Relaxed structures from a DFT study of Cl on S's site beside a vacancy of S across the layer in free-standing monolayer 2H-MoS2

They can include metastable forms and reference structures, such as a clean host or a free molecule. Learned potentials proposed many of the starting structures, and made any amorphous part.

A slab (ClMo36S70, charge +1), relaxed in rev-vdW-DF2:
107
Lattice="19.0201 0 0 -9.5101 16.4719 0 0 0 19" pbc="T T F"
S 6.31 1.832 7.839
S 9.512 1.829 7.825
S 12.712 1.832 7.842
S 4.736 4.564 7.841
S 7.919 4.572 7.817
S 11.102 4.572 7.818
S 14.285 4.563 7.844
S -3.157 7.292 7.84
S 3.156 7.293 7.838
S 6.335 7.317 7.816
S 9.511 7.321 7.811
S 12.686 7.316 7.818
S -4.755 10.066 7.825
S -1.584 10.05 7.836
S 1.584 10.051 7.835
S 4.756 10.067 7.824
S 7.927 10.075 7.819
S 11.095 10.074 7.819
S -6.358 12.838 7.842
S -3.182 12.82 7.836
S 0.001 12.811 7.834
S 3.184 12.82 7.837
S 6.358 12.838 7.842
S 9.51 12.836 7.846
S -1.598 15.563 7.836
S 1.6 15.563 7.837
S 3.062 1.84 7.908
S 15.958 1.84 7.911
S -1.541 4.475 7.91
S 1.539 4.474 7.908
S 0 7.265 7.867
S -7.989 15.647 7.911
S -4.801 15.583 7.867
S 4.804 15.584 7.871
S 7.99 15.647 7.914
Mo 6.328 0.008 9.411
Mo 9.511 0.003 9.397
Mo 12.694 0.008 9.414
Mo 4.737 2.748 9.426
Mo 7.92 2.747 9.391
Mo 11.101 2.747 9.393
Mo 14.284 2.749 9.43
Mo 3.164 5.473 9.425
Mo 6.339 5.489 9.391
Mo 9.51 5.491 9.381
Mo 12.682 5.489 9.393
Mo 15.856 5.473 9.428
Mo -1.585 8.22 9.411
Mo 1.586 8.22 9.41
Mo 4.754 8.229 9.39
Mo 7.925 8.236 9.381
Mo 11.095 8.236 9.381
Mo 14.266 8.23 9.391
Mo -3.173 10.979 9.396
Mo 0 10.975 9.399
Mo 3.174 10.979 9.396
Mo 6.345 10.986 9.392
Mo 9.511 10.984 9.394
Mo 12.676 10.985 9.392
Mo -4.768 13.734 9.412
Mo -1.589 13.729 9.4
Mo 1.59 13.729 9.401
Mo 4.769 13.734 9.414
Mo 7.938 13.741 9.431
Mo 11.083 13.742 9.43
Mo 3.131 0.024 9.468
Mo 15.892 0.025 9.471
Mo 0.001 0.058 9.533
Mo -1.537 2.718 9.531
Mo 1.536 2.716 9.529
Mo 0 5.442 9.466
S 9.51 7.321 10.948
S 6.347 1.838 10.975
S 9.51 1.836 10.959
S 12.674 1.838 10.977
S 3.18 1.855 11.041
S 15.841 1.856 11.045
S -1.611 4.572 11.042
S 1.612 4.57 11.039
S 4.771 4.585 10.979
S 7.93 4.579 10.954
S 11.09 4.58 10.956
S 14.249 4.585 10.983
S -3.18 7.323 10.975
S 0.001 7.319 10.991
S 3.18 7.322 10.974
S 6.346 7.322 10.954
S 12.674 7.323 10.955
S -4.76 10.063 10.958
S -1.588 10.064 10.967
S 1.589 10.063 10.967
S 4.76 10.062 10.958
S 7.926 10.06 10.956
S 11.095 10.06 10.956
S -6.343 12.802 10.976
S -3.172 12.809 10.967
S 0 12.81 10.965
S 3.173 12.808 10.969
S 6.344 12.801 10.978
S 9.511 12.793 10.984
S -7.939 15.538 11.044
S 7.944 15.537 11.045
S -4.754 15.557 10.992
S -1.584 15.56 10.967
S 1.585 15.559 10.969
S 4.757 15.557 10.995
Cl -0.001 1.833 11.189

A slab (ClMo36S70, net moment 1 μB), relaxed in rev-vdW-DF2:
107
Lattice="19.0201 0 0 -9.5101 16.4719 0 0 0 19" pbc="T T F"
S 6.313 1.829 7.843
S 9.51 1.827 7.825
S 12.708 1.831 7.844
S 4.733 4.557 7.849
S 7.918 4.57 7.817
S 11.102 4.571 7.818
S -3.156 7.286 7.839
S 3.154 7.284 7.837
S 6.333 7.314 7.814
S 9.51 7.322 7.806
S 12.687 7.315 7.816
S -1.583 10.048 7.828
S 1.583 10.048 7.827
S -4.754 10.067 7.819
S 4.755 10.067 7.817
S 7.926 10.079 7.809
S 11.095 10.079 7.81
S -6.355 12.846 7.835
S -3.178 12.818 7.83
S 0.001 12.809 7.827
S 3.18 12.819 7.829
S 6.357 12.847 7.833
S 9.511 12.851 7.835
S -1.595 15.561 7.834
S 1.597 15.562 7.833
S 3.081 1.826 7.901
S 15.94 1.835 7.907
S 1.547 4.449 7.926
S -1.552 4.455 7.927
S 14.286 4.559 7.853
S -0.001 7.263 7.861
S -4.789 15.58 7.867
S 4.793 15.583 7.866
S -7.976 15.667 7.9
S 7.986 15.67 7.905
Mo 6.335 0.003 9.413
Mo 9.511 -0.001 9.395
Mo 12.686 0.004 9.413
Mo 4.746 2.74 9.435
Mo 7.922 2.745 9.392
Mo 11.097 2.745 9.392
Mo 14.273 2.742 9.438
Mo 3.165 5.47 9.432
Mo 6.339 5.488 9.391
Mo 9.509 5.492 9.378
Mo 12.68 5.489 9.393
Mo 15.853 5.474 9.436
Mo -4.753 8.232 9.387
Mo -1.584 8.22 9.406
Mo 1.584 8.22 9.404
Mo 4.752 8.23 9.384
Mo 7.925 8.24 9.373
Mo 11.095 8.241 9.374
Mo -6.344 10.991 9.383
Mo -3.17 10.978 9.389
Mo 0.001 10.974 9.391
Mo 3.172 10.979 9.387
Mo 6.344 10.992 9.381
Mo 9.51 10.993 9.381
Mo -4.761 13.733 9.408
Mo -1.586 13.725 9.395
Mo 1.588 13.726 9.394
Mo 4.763 13.734 9.406
Mo -7.935 13.753 9.42
Mo 7.938 13.753 9.42
Mo 3.153 0.019 9.471
Mo 15.871 0.023 9.469
Mo 0.013 0.095 9.514
Mo -0.002 5.448 9.462
Mo 1.586 2.674 9.552
Mo 17.429 2.691 9.561
S 6.346 7.327 10.947
S 9.509 7.327 10.94
S 12.673 7.328 10.95
S -4.761 10.067 10.95
S 4.761 10.066 10.948
S 7.927 10.068 10.943
S 11.093 10.068 10.944
S 6.357 1.833 10.978
S 9.51 1.832 10.958
S 12.662 1.833 10.98
S -1.606 4.586 11.044
S 1.605 4.576 11.037
S 4.773 4.585 10.982
S 7.931 4.58 10.953
S 11.087 4.581 10.954
S 14.245 4.586 10.986
S -3.18 7.327 10.973
S 0.001 7.319 10.986
S 3.179 7.324 10.97
S -1.586 10.063 10.959
S 1.588 10.063 10.958
S -6.345 12.808 10.967
S -3.168 12.804 10.962
S 0.001 12.806 10.958
S 3.171 12.805 10.96
S 6.346 12.809 10.966
S 9.51 12.805 10.969
S -7.941 15.548 11.033
S -4.742 15.547 10.996
S 4.746 15.548 10.994
S -1.579 15.553 10.967
S 1.581 15.553 10.966
S 7.946 15.552 11.028
S 3.21 1.838 11.063
S 15.806 1.836 11.066
Cl -0.002 1.846 11.194

A slab (ClMo36S70, charge -1, net moment 2 μB), relaxed in rev-vdW-DF2:
107
Lattice="19.0201 0 0 -9.5101 16.4719 0 0 0 19" pbc="T T F"
S 6.306 1.828 7.841
S 9.511 1.827 7.823
S 12.715 1.828 7.844
S 7.915 4.57 7.818
S 11.106 4.57 7.82
S -3.151 7.292 7.842
S 3.151 7.293 7.841
S 6.331 7.316 7.819
S 9.51 7.321 7.812
S 12.69 7.314 7.82
S -4.754 10.068 7.824
S -1.583 10.055 7.831
S 1.583 10.055 7.83
S 4.754 10.068 7.823
S 7.926 10.079 7.821
S 11.094 10.079 7.821
S -6.357 12.843 7.845
S -3.179 12.819 7.831
S 0 12.812 7.827
S 3.179 12.82 7.832
S 6.356 12.844 7.845
S -1.596 15.56 7.831
S 1.597 15.56 7.831
S 3.06 1.837 7.913
S 15.961 1.837 7.916
S -1.536 4.476 7.915
S 1.536 4.476 7.912
S 4.725 4.558 7.852
S 14.296 4.557 7.855
S 0 7.279 7.866
S 9.51 12.849 7.858
S -7.987 15.65 7.917
S -4.792 15.578 7.868
S 4.792 15.578 7.87
S 7.987 15.65 7.919
Mo 6.335 -0.001 9.41
Mo 12.685 -0.001 9.412
Mo 4.74 2.741 9.434
Mo 7.92 2.743 9.389
Mo 11.101 2.743 9.39
Mo 14.281 2.741 9.438
Mo -3.158 5.479 9.436
Mo 3.159 5.479 9.434
Mo 6.335 5.488 9.392
Mo 9.51 5.489 9.379
Mo 12.686 5.487 9.394
Mo -4.75 8.232 9.39
Mo -1.582 8.232 9.41
Mo 1.582 8.232 9.409
Mo 4.75 8.233 9.389
Mo 7.924 8.237 9.38
Mo 11.097 8.237 9.38
Mo -6.341 10.987 9.392
Mo -3.169 10.982 9.392
Mo 0 10.98 9.394
Mo 3.169 10.982 9.392
Mo 6.341 10.988 9.392
Mo 9.51 10.988 9.396
Mo -7.93 13.744 9.44
Mo -4.757 13.731 9.411
Mo -1.586 13.727 9.394
Mo 1.586 13.727 9.395
Mo 4.757 13.731 9.413
Mo 7.929 13.744 9.44
Mo 0 16.47 9.392
Mo 3.153 0.011 9.47
Mo 15.868 0.011 9.473
Mo 0.001 5.471 9.467
Mo 0 0.028 9.56
Mo -1.562 2.732 9.557
Mo 1.562 2.732 9.555
S 9.51 7.321 10.944
S 6.351 1.832 10.974
S 9.51 1.831 10.954
S 12.669 1.832 10.977
S 4.767 4.583 10.981
S 7.928 4.576 10.95
S 11.091 4.576 10.952
S 14.254 4.583 10.984
S -3.176 7.33 10.975
S 0 7.337 10.993
S 3.177 7.329 10.974
S 6.342 7.323 10.951
S 12.678 7.323 10.952
S -4.756 10.065 10.955
S -1.586 10.072 10.964
S 1.586 10.072 10.964
S 4.756 10.065 10.954
S 7.924 10.062 10.953
S 11.096 10.062 10.953
S -6.335 12.802 10.977
S -3.165 12.807 10.965
S 0 12.811 10.96
S 3.165 12.807 10.965
S 6.335 12.801 10.978
S 9.51 12.798 10.986
S -4.741 15.55 10.995
S 4.741 15.549 10.997
S -1.579 15.555 10.964
S 1.579 15.554 10.965
S 3.201 1.834 11.052
S 15.82 1.833 11.055
S -1.601 4.603 11.052
S 1.602 4.602 11.051
S -7.91 15.532 11.055
S 7.911 15.531 11.056
Cl 0.002 1.833 11.188

A slab (ClMo36S70, charge -2, net moment 1 μB), relaxed in rev-vdW-DF2:
107
Lattice="19.0201 0 0 -9.5101 16.4719 0 0 0 19" pbc="T T F"
S 6.309 1.817 7.838
S 9.51 1.825 7.82
S 12.71 1.829 7.844
S 4.71 4.547 7.845
S 7.908 4.568 7.812
S 11.1 4.572 7.817
S -3.154 7.296 7.844
S 3.14 7.279 7.835
S 6.323 7.313 7.81
S 9.505 7.324 7.803
S 12.686 7.318 7.817
S -1.579 10.05 7.83
S 1.584 10.05 7.827
S -4.75 10.069 7.82
S 4.752 10.068 7.815
S 7.924 10.085 7.81
S 11.093 10.086 7.812
S -6.343 12.845 7.838
S -3.166 12.812 7.829
S 0.007 12.808 7.825
S 3.184 12.821 7.827
S 6.361 12.859 7.835
S 9.512 12.865 7.846
S -1.584 15.553 7.828
S 1.603 15.56 7.829
S 3.083 1.793 7.88
S 15.948 1.862 7.924
S 1.512 4.425 7.938
S -1.563 4.476 7.923
S 14.284 4.565 7.863
S -0.007 7.27 7.866
S -7.936 15.65 7.879
S -4.77 15.566 7.867
S 4.796 15.589 7.866
S 8.02 15.696 7.939
Mo 12.687 -0.001 9.411
Mo 4.734 2.727 9.426
Mo 7.918 2.741 9.383
Mo 11.093 2.745 9.388
Mo 14.265 2.749 9.445
Mo 3.146 5.461 9.427
Mo 6.323 5.483 9.382
Mo 9.503 5.491 9.371
Mo 12.674 5.494 9.394
Mo 15.847 5.49 9.445
Mo -4.756 8.238 9.388
Mo -1.58 8.231 9.412
Mo 1.576 8.224 9.405
Mo 4.744 8.228 9.379
Mo 7.917 8.241 9.367
Mo 11.091 8.243 9.371
Mo -6.339 10.99 9.383
Mo -3.163 10.979 9.39
Mo 0.004 10.976 9.392
Mo 3.171 10.981 9.385
Mo 6.341 10.995 9.379
Mo 9.509 11 9.382
Mo -4.738 13.725 9.41
Mo -1.577 13.722 9.394
Mo 1.592 13.726 9.392
Mo 4.761 13.74 9.405
Mo -7.919 13.754 9.426
Mo 7.939 13.762 9.427
Mo -3.159 16.458 9.41
Mo 0.006 16.467 9.389
Mo 15.852 0.042 9.47
Mo 0.123 0.073 9.534
Mo 1.581 2.603 9.533
Mo -0.035 5.468 9.47
Mo -6.328 16.465 9.475
Mo 17.405 2.764 9.597
S 9.505 1.831 10.949
S 7.919 4.577 10.941
S 11.079 4.581 10.947
S 6.336 7.322 10.937
S 9.501 7.326 10.932
S 12.667 7.332 10.947
S -4.758 10.07 10.949
S 4.758 10.064 10.943
S 7.923 10.069 10.937
S 11.09 10.071 10.941
S 6.351 1.828 10.968
S 12.655 1.833 10.978
S 1.585 4.544 11.017
S 4.754 4.574 10.968
S 14.234 4.594 10.991
S -3.185 7.342 10.978
S -0.001 7.331 10.996
S 3.169 7.313 10.965
S -1.582 10.07 10.963
S 1.591 10.067 10.957
S -6.332 12.803 10.968
S -3.153 12.8 10.965
S 0.009 12.806 10.957
S 3.173 12.806 10.957
S 6.346 12.817 10.965
S 9.511 12.813 10.968
S -4.715 15.534 11.001
S -1.566 15.548 10.965
S 1.584 15.552 10.963
S 4.746 15.553 10.996
S 7.952 15.573 11.016
S 3.217 1.817 11.061
S 15.785 1.837 11.07
S -1.623 4.629 11.07
S -7.889 15.522 11.062
Cl -0.03 1.847 11.197
